Relaxed structures: In0.5625Ga0.4375P/AlP0.375Sb0.625 on InP(001)

Each layer is strained to the substrate's lattice, and an alloy is one quasirandom cell.

A superlattice of the two layers (Al24Ga11In13P35Sb13), relaxed in r2SCAN:
96
Lattice="8.3226 0 0 0 8.3226 0 0 0 34.1245" pbc="T T T"
In 0.018 4.084 0.616
Ga 4.138 4.161 0.555
In 4.141 8.315 0.596
In 0.019 0.08 0.69
P 6.13 4.142 1.963
P 2.193 4.227 1.963
P 6.217 0.024 2.133
P 2.105 8.245 2.139
Ga 2.105 6.177 3.345
Ga 6.222 6.186 3.315
In 2.121 2.136 3.446
Ga 6.192 2.142 3.374
P 4.173 6.143 4.635
P 8.314 6.131 4.598
P 8.192 2.19 4.723
P 4.29 2.18 4.803
Ga 8.279 4.202 6.034
Ga 4.205 4.211 6.06
In 4.203 8.273 6.085
In 8.277 8.283 6.064
P 2.08 4.171 7.279
P 6.247 4.279 7.396
P 2.086 0.006 7.487
P 6.234 8.212 7.605
In 6.231 2.146 8.872
In 2.106 2.153 8.879
In 2.102 6.184 8.872
Ga 6.235 6.182 8.866
P 8.207 6.212 10.198
P -0.001 2.101 10.323
P 4.292 6.122 10.284
P 4.179 2.208 10.407
In 4.227 8.288 11.711
In 8.264 8.274 11.707
Ga 4.222 4.207 11.751
In 8.271 4.203 11.754
P 2.185 4.291 13.031
P 2.083 8.195 13.085
P 6.152 4.169 13.237
P 6.247 8.32 13.297
In 2.09 2.095 14.369
Ga 2.112 6.23 14.431
Ga 6.23 2.094 14.56
Ga 6.224 6.231 14.565
P 4.185 2.08 15.843
P 0.075 6.224 15.786
P 4.1 6.244 15.824
P 8.299 2.096 15.85
Al 4.027 0.015 17.084
Al 4.027 4.148 17.084
Al 0.148 4.176 17.108
Al 0.148 8.307 17.084
P 2.098 0.019 18.512
Sb 6.238 0 18.523
P 2.103 4.141 18.521
Sb 6.233 4.16 18.531
Al 2.181 6.242 19.8
Al 2.094 2.079 19.885
Al 6.239 2.078 20.118
Al 6.089 6.243 20.08
P 0.049 2.08 21.3
P 4.113 2.078 21.297
P 4.069 6.242 21.323
Sb 0.044 6.242 21.411
Al 4.123 0.01 22.606
Al 4.122 4.149 22.609
Al 0.018 0.202 22.78
Al 0.017 3.958 22.781
Sb 2.13 0.066 24.313
Sb 6.179 0.06 24.307
Sb 2.127 4.093 24.318
Sb 6.18 4.099 24.311
Al 2.077 6.244 25.806
Al 6.248 6.243 25.87
Al 2.24 2.076 25.992
Al 6.048 2.077 26.041
Sb 4.121 6.242 27.446
Sb 0.028 2.067 27.456
P 4.099 2.078 27.463
Sb 0.049 6.252 27.474
Al 4.014 0.163 28.901
Al 4.018 3.996 28.897
Al 0.176 0.011 29.109
Al 0.184 4.147 29.065
Sb 6.176 0.065 30.43
P 2.162 4.106 30.428
Sb 6.206 4.092 30.393
P 2.178 0.051 30.455
Al 2.278 6.224 31.681
Al 2.126 2.094 31.855
Al 6.007 6.222 31.883
Al 6.237 2.097 32.096
Sb 0.023 6.265 33.076
P 0.07 2.064 33.198
P 4.122 2.168 33.294
P 4.097 6.15 33.265
